Relaxed structures from a DFT study of these cases:
- a single Mo adatom on α-cristobalite SiO2(101) with 4.9 F per nm²
- a 2-atom Mo cluster on α-cristobalite SiO2(101) with 4.9 F per nm²
- a 3-atom Mo cluster on α-cristobalite SiO2(101) with 4.9 F per nm²
- a 4-atom Mo cluster on α-cristobalite SiO2(101) with 4.9 F per nm²
- a 5-atom Mo cluster on α-cristobalite SiO2(101) with 4.9 F per nm²
- a 6-atom Mo cluster on α-cristobalite SiO2(101) with 4.9 F per nm²

They can include metastable forms and reference structures, such as a clean host or a free molecule. Learned potentials proposed many of the starting structures, and made any amorphous part.

A slab (F8H8Mo4O56Si32), relaxed in r2SCAN+rVV10 with the first 40 atoms held:
108
Lattice="12.8567 0 0 -2.0524 12.6918 0 0 0 26.7" pbc="T T F"
H 7.08 2.814 2
H 3.353 5.987 2
H -0.375 9.16 2
H 8.755 12.333 2
H 1.73 0.184 2.474
H 10.859 3.357 2.474
H 7.132 6.53 2.474
H 3.405 9.703 2.474
O 5.86 1.102 3.332
O 2.133 4.275 3.332
O 11.262 7.448 3.332
O 7.535 10.621 3.332
Si 6.589 2.542 3.355
Si 2.862 5.715 3.355
Si -0.866 8.888 3.355
Si 8.264 12.061 3.355
Si 2.254 0.294 3.843
O 9.267 0.518 3.774
Si 11.383 3.467 3.843
O 5.539 3.691 3.774
Si 7.656 6.64 3.843
O 1.812 6.864 3.774
Si 3.929 9.813 3.843
O 10.941 10.037 3.774
O 0 2.816 3.898
O 9.129 5.989 3.898
O 5.402 9.162 3.898
O 1.675 12.335 3.898
Si 5.232 0.017 4.345
O 2.383 1.84 4.29
Si 1.505 3.19 4.345
O 11.512 5.013 4.29
Si 10.634 6.363 4.345
O 7.785 8.186 4.29
Si 6.907 9.536 4.345
O 4.058 11.359 4.29
O 7.806 2.578 4.414
O 4.078 5.75 4.414
O 0.351 8.923 4.414
O 9.48 12.096 4.414
Si 9.105 1.721 4.843
Si 5.374 4.892 4.843
Si 10.78 11.239 4.843
O 10.408 2.673 4.868
O 6.681 5.844 4.866
Si 1.647 8.06 4.851
O 2.952 9.019 4.862
O -0.774 12.193 4.866
O 5.274 0.641 5.836
O 1.458 3.845 5.82
O 10.744 7.005 5.823
O 6.939 10.132 5.851
O 8.901 1.137 6.335
O 5.164 4.295 6.328
O 1.444 7.46 6.327
O 10.572 10.654 6.331
O 9.409 5.235 7.163
Si 4.732 0.335 7.324
Si 0.983 3.573 7.343
Si 10.174 6.669 7.287
O 5.581 8.418 7.304
Si 6.369 9.827 7.33
O 1.945 11.591 7.302
O 0.303 2.096 7.367
O 9.066 7.802 7.658
Si 9.525 1.273 7.818
O 3.682 1.466 7.768
O 7.272 3.812 7.843
Si 5.782 4.439 7.812
Si 1.993 7.593 7.844
Si -1.671 10.779 7.821
O 5.366 11.008 7.766
O 11.002 0.637 7.874
O -0.057 4.674 7.876
O 3.469 6.916 7.927
O -0.197 10.135 7.881
Si 8.789 4.175 8.189
O 2.207 9.156 8.228
Si 12.508 0.991 8.328
O 9.648 2.827 8.264
O 2.31 3.607 8.255
O 5.893 5.987 8.257
Si 4.975 7.31 8.311
Si 1.32 10.486 8.295
O -1.549 12.32 8.287
O 5.954 0.376 8.381
O 7.576 9.804 8.411
O 11.263 6.662 8.467
Si 8.921 8.989 8.733
O 8.559 0.482 8.835
Si 3.527 2.719 8.773
O 4.871 3.604 8.839
O 0.968 6.918 8.848
O 10.195 9.963 8.802
Si 5.204 12.229 8.805
Si -0.146 5.746 9.15
F 8.834 4.881 9.629
F 12.501 1.538 9.806
F 5.048 7.897 9.771
F 1.353 11.069 9.758
F 3.245 2.188 10.223
F 1.002 4.82 10.204
F 8.797 8.317 10.166
F 5.005 11.669 10.256
Mo 10.736 6.198 10.652
Mo -0.502 5.206 11.73
Mo 10.174 5.087 13.074
Mo 11.148 6.889 13.193

A slab (F8H8Mo4O56Si32), relaxed in r2SCAN+rVV10 with the first 40 atoms held:
108
Lattice="12.8567 0 0 -2.0524 12.6918 0 0 0 26.7" pbc="T T F"
H 7.08 2.814 2
H 3.353 5.987 2
H -0.375 9.16 2
H 8.755 12.333 2
H 1.73 0.184 2.474
H 10.859 3.357 2.474
H 7.132 6.53 2.474
H 3.405 9.703 2.474
O 5.86 1.102 3.332
O 2.133 4.275 3.332
O 11.262 7.448 3.332
O 7.535 10.621 3.332
Si 6.589 2.542 3.355
Si 2.862 5.715 3.355
Si -0.866 8.888 3.355
Si 8.264 12.061 3.355
Si 2.254 0.294 3.843
O 9.267 0.518 3.774
Si 11.383 3.467 3.843
O 5.539 3.691 3.774
Si 7.656 6.64 3.843
O 1.812 6.864 3.774
Si 3.929 9.813 3.843
O 10.941 10.037 3.774
O 0 2.816 3.898
O 9.129 5.989 3.898
O 5.402 9.162 3.898
O 1.675 12.335 3.898
Si 5.232 0.017 4.345
O 2.383 1.84 4.29
Si 1.505 3.19 4.345
O 11.512 5.013 4.29
Si 10.634 6.363 4.345
O 7.785 8.186 4.29
Si 6.907 9.536 4.345
O 4.058 11.359 4.29
O 7.806 2.578 4.414
O 4.078 5.75 4.414
O 0.351 8.923 4.414
O 9.48 12.096 4.414
Si 5.377 4.89 4.844
Si 1.652 8.065 4.849
Si 10.776 11.24 4.84
Si 9.099 1.713 4.853
O 10.405 2.672 4.865
O 6.68 5.848 4.867
O 2.954 9.02 4.867
O -0.775 12.191 4.868
O 5.265 0.64 5.831
O 1.552 3.818 5.835
O 10.65 6.999 5.839
O 6.94 10.213 5.805
O 8.888 1.111 6.332
O 5.184 4.297 6.333
O 1.479 7.473 6.343
O 10.556 10.642 6.323
O 0.335 2.061 7.329
Si 1.042 3.511 7.333
O 9.462 5.218 7.323
Si 10.168 6.665 7.341
O 5.732 8.448 7.273
Si 6.397 9.929 7.293
Si 4.822 0.382 7.363
O 2.009 11.644 7.427
O -0.13 10.136 7.736
O 11.035 0.589 7.779
Si 9.533 1.209 7.812
O 3.75 1.533 7.763
O 7.303 3.783 7.847
Si 5.835 4.447 7.805
O -0.03 4.636 7.772
Si 2.1 7.619 7.831
Si -1.604 10.772 7.775
O 5.352 11.028 7.765
O 3.593 6.998 7.893
O 9.095 7.762 7.864
O 9.695 2.77 8.242
O 5.994 6.005 8.209
Si 12.517 0.95 8.275
Si 8.814 4.106 8.294
Si 5.115 7.348 8.263
O 2.197 9.155 8.298
O 7.692 9.935 8.279
Si 1.332 10.509 8.333
O -1.494 12.308 8.254
O 6.076 0.481 8.353
O 2.263 3.579 8.386
O 11.41 6.734 8.367
Si 8.967 9.092 8.746
Si 3.576 2.741 8.806
Si -0.162 5.867 8.804
O 1.158 6.781 8.834
O 10.317 9.943 8.809
O 8.639 0.413 8.874
O 4.864 3.705 8.853
Si 5.019 12.037 9.045
F 5.225 7.925 9.737
F 3.705 11.08 9.69
F 12.473 1.504 9.751
F 8.829 4.679 9.763
F 1.09 11.007 9.809
F 3.369 2.176 10.258
F -0.395 5.319 10.256
F 8.615 8.713 10.274
Mo 6.565 12.288 10.898
Mo 6.805 10.098 11.157
Mo 4.496 11.79 11.795
Mo 5.703 10.457 13.065

A slab (F8H8Mo4O56Si32), relaxed in r2SCAN+rVV10 with the first 40 atoms held:
108
Lattice="12.8567 0 0 -2.0524 12.6918 0 0 0 26.7" pbc="T T F"
H 7.08 2.814 2
H 3.353 5.987 2
H -0.375 9.16 2
H 8.755 12.333 2
H 1.73 0.184 2.474
H 10.859 3.357 2.474
H 7.132 6.53 2.474
H 3.405 9.703 2.474
O 5.86 1.102 3.332
O 2.133 4.275 3.332
O 11.262 7.448 3.332
O 7.535 10.621 3.332
Si 6.589 2.542 3.355
Si 2.862 5.715 3.355
Si -0.866 8.888 3.355
Si 8.264 12.061 3.355
Si 2.254 0.294 3.843
O 9.267 0.518 3.774
Si 11.383 3.467 3.843
O 5.539 3.691 3.774
Si 7.656 6.64 3.843
O 1.812 6.864 3.774
Si 3.929 9.813 3.843
O 10.941 10.037 3.774
O 0 2.816 3.898
O 9.129 5.989 3.898
O 5.402 9.162 3.898
O 1.675 12.335 3.898
Si 5.232 0.017 4.345
O 2.383 1.84 4.29
Si 1.505 3.19 4.345
O 11.512 5.013 4.29
Si 10.634 6.363 4.345
O 7.785 8.186 4.29
Si 6.907 9.536 4.345
O 4.058 11.359 4.29
O 7.806 2.578 4.414
O 4.078 5.75 4.414
O 0.351 8.923 4.414
O 9.48 12.096 4.414
Si 9.105 1.717 4.844
Si 5.377 4.891 4.848
Si 1.65 8.063 4.841
Si 10.777 11.24 4.84
O 10.406 2.679 4.864
O 6.681 5.846 4.867
O 2.948 9.025 4.87
O -0.775 12.195 4.867
O 1.533 3.865 5.808
O 10.678 6.987 5.836
O 6.899 10.207 5.814
O 5.238 0.608 5.855
O 8.919 1.113 6.318
O 5.211 4.295 6.347
O 1.472 7.43 6.318
O 10.592 10.636 6.323
Si 1.158 3.517 7.33
Si 10.236 6.642 7.349
O 5.819 8.419 7.336
Si 6.479 9.901 7.349
Si 4.986 0.374 7.439
O 0.608 2.006 7.378
O 9.583 5.165 7.351
O 11.204 0.675 7.588
O 2.209 11.624 7.628
O 3.669 6.915 7.749
O -0.032 10.156 7.656
Si 9.667 1.166 7.75
O 7.378 3.767 7.798
Si 5.918 4.451 7.794
Si 2.179 7.53 7.767
Si -1.547 10.726 7.765
O 3.883 1.474 7.942
O 0.04 4.543 7.873
O 9.152 7.712 7.861
O 5.401 10.942 7.92
Si 12.642 0.93 8.246
O 2.484 3.684 8.228
O 6.07 5.991 8.23
O 2.307 9.077 8.215
O 7.837 9.931 8.226
O 6.353 0.538 8.275
O 9.727 2.704 8.274
Si 8.887 4.062 8.289
O 11.518 6.717 8.329
Si 5.147 7.31 8.269
Si 1.425 10.408 8.285
O -1.433 12.249 8.289
O 8.924 0.23 8.788
Si 3.673 2.789 8.832
Si -0.086 5.841 8.824
O 1.264 6.718 8.815
Si 9.038 9.034 8.783
O 10.437 9.845 8.79
O 5.01 3.684 8.902
Si 5.467 12.105 9.108
F 12.503 1.481 9.715
F 8.834 4.603 9.771
F 5.057 7.829 9.752
F 1.166 10.686 9.848
F 3.111 2.498 10.321
F -0.334 5.378 10.301
F 8.751 8.597 10.261
F 6.254 10.973 10.314
Mo 6.393 1.426 10.517
Mo 2.615 11.834 11.394
Mo 4.799 12.1 11.501
Mo 4.602 1.346 11.736

A slab (F8H8Mo4O56Si32), relaxed in r2SCAN+rVV10 with the first 40 atoms held:
108
Lattice="12.8567 0 0 -2.0524 12.6918 0 0 0 26.7" pbc="T T F"
H 7.08 2.814 2
H 3.353 5.987 2
H -0.375 9.16 2
H 8.755 12.333 2
H 1.73 0.184 2.474
H 10.859 3.357 2.474
H 7.132 6.53 2.474
H 3.405 9.703 2.474
O 5.86 1.102 3.332
O 2.133 4.275 3.332
O 11.262 7.448 3.332
O 7.535 10.621 3.332
Si 6.589 2.542 3.355
Si 2.862 5.715 3.355
Si -0.866 8.888 3.355
Si 8.264 12.061 3.355
Si 2.254 0.294 3.843
O 9.267 0.518 3.774
Si 11.383 3.467 3.843
O 5.539 3.691 3.774
Si 7.656 6.64 3.843
O 1.812 6.864 3.774
Si 3.929 9.813 3.843
O 10.941 10.037 3.774
O 0 2.816 3.898
O 9.129 5.989 3.898
O 5.402 9.162 3.898
O 1.675 12.335 3.898
Si 5.232 0.017 4.345
O 2.383 1.84 4.29
Si 1.505 3.19 4.345
O 11.512 5.013 4.29
Si 10.634 6.363 4.345
O 7.785 8.186 4.29
Si 6.907 9.536 4.345
O 4.058 11.359 4.29
O 7.806 2.578 4.414
O 4.078 5.75 4.414
O 0.351 8.923 4.414
O 9.48 12.096 4.414
Si 9.101 1.717 4.845
Si 5.377 4.893 4.846
Si 1.649 8.065 4.846
Si 10.775 11.239 4.843
O 10.407 2.672 4.865
O 6.681 5.847 4.866
O 2.954 9.018 4.867
O -0.775 12.191 4.867
O 5.266 0.63 5.84
O 1.537 3.817 5.835
O 10.663 7.002 5.832
O 6.978 10.166 5.821
O 8.887 1.125 6.327
O 5.183 4.322 6.342
O 1.449 7.467 6.331
O 10.55 10.653 6.329
O 0.246 2.11 7.332
Si 0.99 3.543 7.326
O 9.382 5.295 7.325
Si 10.126 6.726 7.326
Si 6.41 9.971 7.314
Si 4.781 0.407 7.367
O 5.655 8.537 7.369
O 1.952 11.68 7.434
O 5.426 11.178 7.648
O 3.731 1.587 7.732
O -0.067 4.693 7.735
Si 9.495 1.279 7.811
Si 5.792 4.503 7.83
Si 2.057 7.633 7.82
O 9.078 7.873 7.767
O -0.173 10.165 7.789
Si -1.646 10.804 7.795
O 10.975 0.618 7.87
O 7.257 3.834 7.912
O 3.544 7.005 7.885
O 9.666 2.841 8.21
O 5.947 6.064 8.229
O -1.528 12.353 8.238
Si 12.48 0.988 8.3
Si 8.777 4.174 8.307
Si 5.044 7.393 8.311
O 2.165 9.174 8.26
Si 1.305 10.529 8.342
O 6.004 0.497 8.406
O 2.2 3.593 8.39
O 11.347 6.767 8.38
O 7.654 9.983 8.356
Si 3.529 2.775 8.797
Si -0.215 5.903 8.791
O 1.1 6.824 8.835
Si 8.933 9.116 8.779
O 10.263 10.012 8.838
O 8.542 0.537 8.876
O 4.797 3.766 8.858
Si 5.063 12.107 8.966
F 3.79 10.948 9.553
F 12.483 1.536 9.779
F 8.842 4.722 9.783
F 5.061 7.926 9.803
F 1.131 11.004 9.832
F 3.326 2.186 10.237
F -0.437 5.325 10.233
F 8.697 8.569 10.248
Mo 6.773 12.282 10.868
Mo 5.176 10.883 11.282
Mo 7.441 10.254 12.415
Mo 6.401 11.715 13.421

A slab (F8H8Mo4O56Si32), relaxed in r2SCAN+rVV10 with the first 40 atoms held:
108
Lattice="12.8567 0 0 -2.0524 12.6918 0 0 0 26.7" pbc="T T F"
H 7.08 2.814 2
H 3.353 5.987 2
H -0.375 9.16 2
H 8.755 12.333 2
H 1.73 0.184 2.474
H 10.859 3.357 2.474
H 7.132 6.53 2.474
H 3.405 9.703 2.474
O 5.86 1.102 3.332
O 2.133 4.275 3.332
O 11.262 7.448 3.332
O 7.535 10.621 3.332
Si 6.589 2.542 3.355
Si 2.862 5.715 3.355
Si -0.866 8.888 3.355
Si 8.264 12.061 3.355
Si 2.254 0.294 3.843
O 9.267 0.518 3.774
Si 11.383 3.467 3.843
O 5.539 3.691 3.774
Si 7.656 6.64 3.843
O 1.812 6.864 3.774
Si 3.929 9.813 3.843
O 10.941 10.037 3.774
O 0 2.816 3.898
O 9.129 5.989 3.898
O 5.402 9.162 3.898
O 1.675 12.335 3.898
Si 5.232 0.017 4.345
O 2.383 1.84 4.29
Si 1.505 3.19 4.345
O 11.512 5.013 4.29
Si 10.634 6.363 4.345
O 7.785 8.186 4.29
Si 6.907 9.536 4.345
O 4.058 11.359 4.29
O 7.806 2.578 4.414
O 4.078 5.75 4.414
O 0.351 8.923 4.414
O 9.48 12.096 4.414
Si 9.106 1.72 4.84
Si 5.376 4.892 4.844
Si 1.647 8.073 4.837
O 10.407 2.677 4.867
O 6.678 5.852 4.868
O 2.963 9.009 4.865
Si 10.78 11.235 4.85
O -0.779 12.197 4.863
O 5.249 0.624 5.841
O 1.547 3.828 5.831
O 10.685 7.007 5.826
O 6.911 10.137 5.853
O 8.929 1.116 6.328
O 5.198 4.292 6.332
O 1.418 7.489 6.32
O 10.586 10.63 6.33
Si 4.773 0.267 7.348
O 0.416 1.989 7.282
Si 1.067 3.462 7.329
O 9.464 5.234 7.276
Si 10.193 6.674 7.322
Si 6.502 9.86 7.387
O 2.125 11.478 7.404
O 5.79 8.414 7.489
O 3.586 6.938 7.703
O -0.038 10.09 7.674
O 11.097 0.595 7.78
Si 9.636 1.264 7.775
O 3.7 1.38 7.825
O 7.336 3.768 7.828
Si 5.844 4.38 7.81
O -0.039 4.531 7.823
Si 2.09 7.572 7.775
O 9.128 7.781 7.808
Si -1.513 10.706 7.768
O 5.452 10.977 7.904
O 9.753 2.81 8.214
O 6.08 0.461 8.309
Si 12.604 0.906 8.273
Si 8.843 4.132 8.265
O 5.94 5.925 8.298
O 11.438 6.687 8.347
Si 5.044 7.25 8.292
O 7.792 9.948 8.346
O -1.443 12.25 8.259
O 2.314 3.531 8.351
O 2.259 9.07 8.371
Si 1.337 10.525 8.543
O 8.694 0.483 8.828
Si 3.577 2.645 8.815
O 4.913 3.545 8.815
Si -0.148 5.807 8.802
O 1.207 6.67 8.774
Si 9.05 9.048 8.805
O 10.412 9.886 8.811
Si 5.299 12.313 8.773
F 12.565 1.518 9.718
F 8.854 4.705 9.731
F 4.834 7.727 9.808
F 3.363 2.159 10.288
F -0.379 5.337 10.28
F 8.783 8.541 10.267
F 5.079 11.945 10.333
Mo 2.79 9.076 10.673
Mo 0.915 11.321 10.864
Mo 3.27 11.059 11.33
F -0.253 12.683 11.494
Mo 0.76 9.29 11.765

A slab (F8H8Mo4O56Si32), relaxed in PBEsol with the first 40 atoms held:
108
Lattice="12.8567 0 0 -2.0524 12.6918 0 0 0 26.7" pbc="T T F"
H 7.08 2.814 2
H 3.353 5.987 2
H -0.375 9.16 2
H 8.755 12.333 2
H 1.73 0.184 2.474
H 10.859 3.357 2.474
H 7.132 6.53 2.474
H 3.405 9.703 2.474
O 5.86 1.102 3.332
O 2.133 4.275 3.332
O 11.262 7.448 3.332
O 7.535 10.621 3.332
Si 6.589 2.542 3.355
Si 2.862 5.715 3.355
Si -0.866 8.888 3.355
Si 8.264 12.061 3.355
Si 2.254 0.294 3.843
O 9.267 0.518 3.774
Si 11.383 3.467 3.843
O 5.539 3.691 3.774
Si 7.656 6.64 3.843
O 1.812 6.864 3.774
Si 3.929 9.813 3.843
O 10.941 10.037 3.774
O 0 2.816 3.898
O 9.129 5.989 3.898
O 5.402 9.162 3.898
O 1.675 12.335 3.898
Si 5.232 0.017 4.345
O 2.383 1.84 4.29
Si 1.505 3.19 4.345
O 11.512 5.013 4.29
Si 10.634 6.363 4.345
O 7.785 8.186 4.29
Si 6.907 9.536 4.345
O 4.058 11.359 4.29
O 7.806 2.578 4.414
O 4.078 5.75 4.414
O 0.351 8.923 4.414
O 9.48 12.096 4.414
Si 9.108 1.718 4.853
O 10.412 2.682 4.879
Si 5.379 4.89 4.857
O 6.685 5.852 4.882
Si 1.651 8.06 4.851
O 2.954 9.025 4.887
Si 10.781 11.239 4.853
O -0.766 12.192 4.886
O 5.255 0.628 5.834
O 10.698 7.016 5.832
O 1.581 3.796 5.854
O 6.84 10.172 5.857
O 8.934 1.114 6.339
O 1.46 7.421 6.331
O 10.576 10.648 6.349
O 5.202 4.292 6.353
O 9.515 5.265 7.349
Si 4.842 0.408 7.376
Si 1.246 3.537 7.424
Si 10.233 6.711 7.351
Si 6.443 9.962 7.43
O 0.546 2.081 7.54
O 5.773 8.482 7.527
O 2.137 11.625 7.572
O 11.167 0.649 7.71
O -0.072 10.121 7.703
Si 9.662 1.259 7.784
O 3.717 1.502 7.765
O 7.387 3.766 7.806
Si 5.898 4.42 7.812
O 3.652 6.898 7.779
Si 2.175 7.551 7.781
O 9.162 7.821 7.83
Si -1.567 10.764 7.801
O 0.138 4.643 7.871
O 5.416 11.059 8.042
O 9.822 2.822 8.21
O 2.356 9.115 8.172
O 6.193 0.595 8.273
Si 8.887 4.125 8.294
O 6.043 5.968 8.278
O 7.814 10.024 8.303
Si 1.405 10.4 8.275
O -1.408 12.287 8.316
Si 12.616 0.951 8.366
O 2.551 3.696 8.374
O 11.499 6.753 8.361
Si 5.112 7.286 8.369
Si 9.024 9.096 8.817
O 8.781 0.504 8.881
O 5.052 3.557 8.903
Si -0.075 5.899 8.854
O 1.239 6.843 8.893
O 10.412 9.927 8.871
Si 3.622 2.588 9.014
Si 5.371 12.302 9.158
F 8.841 4.631 9.796
F 12.417 1.385 9.875
F 4.976 7.709 9.889
F 1.212 10.643 9.867
F 2.347 1.951 10.092
Mo 5.784 1.637 10.211
F -0.338 5.415 10.333
F 8.728 8.596 10.285
F 6.121 11.412 10.539
Mo 3.929 1.287 11.414
Mo 2.509 11.878 11.419
Mo 4.571 12.634 11.526

A slab (F8H8Mo4O56Si32), relaxed in rev-vdW-DF2 with the first 40 atoms held:
108
Lattice="12.8567 0 0 -2.0524 12.6918 0 0 0 26.7" pbc="T T F"
H 7.08 2.814 2
H 3.353 5.987 2
H -0.375 9.16 2
H 8.755 12.333 2
H 1.73 0.184 2.474
H 10.859 3.357 2.474
H 7.132 6.53 2.474
H 3.405 9.703 2.474
O 5.86 1.102 3.332
O 2.133 4.275 3.332
O 11.262 7.448 3.332
O 7.535 10.621 3.332
Si 6.589 2.542 3.355
Si 2.862 5.715 3.355
Si -0.866 8.888 3.355
Si 8.264 12.061 3.355
Si 2.254 0.294 3.843
O 9.267 0.518 3.774
Si 11.383 3.467 3.843
O 5.539 3.691 3.774
Si 7.656 6.64 3.843
O 1.812 6.864 3.774
Si 3.929 9.813 3.843
O 10.941 10.037 3.774
O 0 2.816 3.898
O 9.129 5.989 3.898
O 5.402 9.162 3.898
O 1.675 12.335 3.898
Si 5.232 0.017 4.345
O 2.383 1.84 4.29
Si 1.505 3.19 4.345
O 11.512 5.013 4.29
Si 10.634 6.363 4.345
O 7.785 8.186 4.29
Si 6.907 9.536 4.345
O 4.058 11.359 4.29
O 7.806 2.578 4.414
O 4.078 5.75 4.414
O 0.351 8.923 4.414
O 9.48 12.096 4.414
Si 9.107 1.715 4.861
O 10.415 2.678 4.889
Si 5.378 4.888 4.864
O 6.688 5.847 4.891
Si 1.649 8.061 4.861
O 2.957 9.022 4.894
Si 10.776 11.234 4.862
O -0.765 12.189 4.893
O 1.52 3.828 5.841
O 10.672 7.003 5.843
O 6.938 10.169 5.843
O 5.293 0.609 5.874
O 8.895 1.101 6.336
O 5.168 4.283 6.356
O 1.418 7.462 6.354
O 10.549 10.637 6.355
O 0.207 2.104 7.34
Si 0.941 3.554 7.33
O 9.324 5.311 7.33
Si 10.085 6.745 7.333
Si 6.341 9.963 7.344
Si 4.739 0.372 7.381
O 5.571 8.52 7.355
O 1.856 11.65 7.39
O 3.68 1.564 7.74
O -0.12 4.712 7.737
O 9.037 7.919 7.717
O 5.352 11.174 7.73
Si 9.476 1.277 7.845
Si 2.045 7.593 7.849
O 10.951 0.576 7.939
O 7.248 3.773 7.946
Si 5.787 4.473 7.853
O 3.517 6.923 7.899
O -0.242 10.089 7.924
Si -1.712 10.793 7.858
O 9.708 2.856 8.2
O 5.963 6.044 8.228
Si 12.459 0.987 8.347
Si 8.772 4.165 8.333
Si 5.021 7.359 8.334
O 2.196 9.161 8.28
Si 1.27 10.474 8.315
O -1.519 12.351 8.278
O 2.164 3.621 8.396
O 11.29 6.786 8.426
O 7.557 9.958 8.431
O 5.84 0.36 8.585
Si 3.483 2.776 8.803
Si -0.269 5.906 8.83
Si 8.854 9.087 8.833
O 8.45 0.625 8.88
O 4.777 3.74 8.893
O 1.055 6.837 8.883
O 10.165 10.042 8.9
Si 5.221 12.153 9.104
F 12.51 1.558 9.829
F 8.842 4.706 9.824
F 5.015 7.875 9.829
F 1.244 11.017 9.857
F 3.22 2.168 10.249
F -0.481 5.295 10.273
F 8.66 8.446 10.262
Mo 3.036 12.288 10.743
Mo 5.093 11.251 11.406
F 5.794 9.569 12.03
Mo 7.74 0.589 12.086
Mo 5.542 0.644 12.59

A slab (F8H8Mo4O56Si32), relaxed in PBEsol with the first 40 atoms held:
108
Lattice="12.8567 0 0 -2.0524 12.6918 0 0 0 26.7" pbc="T T F"
H 7.08 2.814 2
H 3.353 5.987 2
H -0.375 9.16 2
H 8.755 12.333 2
H 1.73 0.184 2.474
H 10.859 3.357 2.474
H 7.132 6.53 2.474
H 3.405 9.703 2.474
O 5.86 1.102 3.332
O 2.133 4.275 3.332
O 11.262 7.448 3.332
O 7.535 10.621 3.332
Si 6.589 2.542 3.355
Si 2.862 5.715 3.355
Si -0.866 8.888 3.355
Si 8.264 12.061 3.355
Si 2.254 0.294 3.843
O 9.267 0.518 3.774
Si 11.383 3.467 3.843
O 5.539 3.691 3.774
Si 7.656 6.64 3.843
O 1.812 6.864 3.774
Si 3.929 9.813 3.843
O 10.941 10.037 3.774
O 0 2.816 3.898
O 9.129 5.989 3.898
O 5.402 9.162 3.898
O 1.675 12.335 3.898
Si 5.232 0.017 4.345
O 2.383 1.84 4.29
Si 1.505 3.19 4.345
O 11.512 5.013 4.29
Si 10.634 6.363 4.345
O 7.785 8.186 4.29
Si 6.907 9.536 4.345
O 4.058 11.359 4.29
O 7.806 2.578 4.414
O 4.078 5.75 4.414
O 0.351 8.923 4.414
O 9.48 12.096 4.414
Si 9.104 1.716 4.859
O 10.414 2.674 4.883
Si 5.38 4.892 4.858
O 6.688 5.849 4.883
Si 1.652 8.064 4.858
O 2.96 9.02 4.883
Si 10.779 11.238 4.854
O -0.769 12.193 4.883
O 1.538 3.813 5.846
O 10.666 6.994 5.845
O 6.966 10.162 5.835
O 5.268 0.623 5.853
O 10.551 10.655 6.35
O 8.89 1.13 6.354
O 5.183 4.322 6.363
O 1.451 7.47 6.354
Si 0.998 3.548 7.349
Si 10.134 6.73 7.35
Si 6.415 9.974 7.344
Si 4.789 0.41 7.391
O 0.25 2.112 7.371
O 9.383 5.297 7.37
O 5.657 8.538 7.419
O 1.953 11.683 7.478
O 5.426 11.184 7.69
Si 9.508 1.286 7.844
O 3.735 1.597 7.75
O -0.064 4.704 7.754
Si 2.067 7.636 7.849
O 9.082 7.884 7.782
O -0.164 10.149 7.814
Si -1.637 10.807 7.822
O 10.985 0.608 7.906
O 7.263 3.815 7.942
Si 5.799 4.504 7.857
O 3.552 6.988 7.915
O 9.69 2.848 8.258
O 5.973 6.065 8.266
O 2.192 9.18 8.301
O -1.502 12.357 8.277
O 6.015 0.514 8.435
Si 12.49 0.989 8.35
O 2.209 3.613 8.421
Si 8.779 4.175 8.359
O 11.357 6.788 8.412
Si 5.05 7.387 8.364
O 7.669 10.005 8.383
Si 1.307 10.527 8.39
Si 3.536 2.78 8.831
Si -0.207 5.909 8.825
Si 8.942 9.121 8.814
O 8.552 0.548 8.927
O 4.807 3.774 8.905
O 1.112 6.834 8.882
O 10.279 10.019 8.884
Si 5.069 12.119 9.013
F 3.789 10.966 9.636
F 12.491 1.526 9.841
F 8.828 4.713 9.848
F 5.056 7.896 9.871
F 1.12 10.989 9.891
F 3.324 2.187 10.278
F -0.435 5.328 10.274
F 8.7 8.569 10.288
Mo 6.73 12.345 10.924
Mo 5.152 10.971 11.352
Mo 7.388 10.327 12.479
Mo 6.37 11.802 13.483
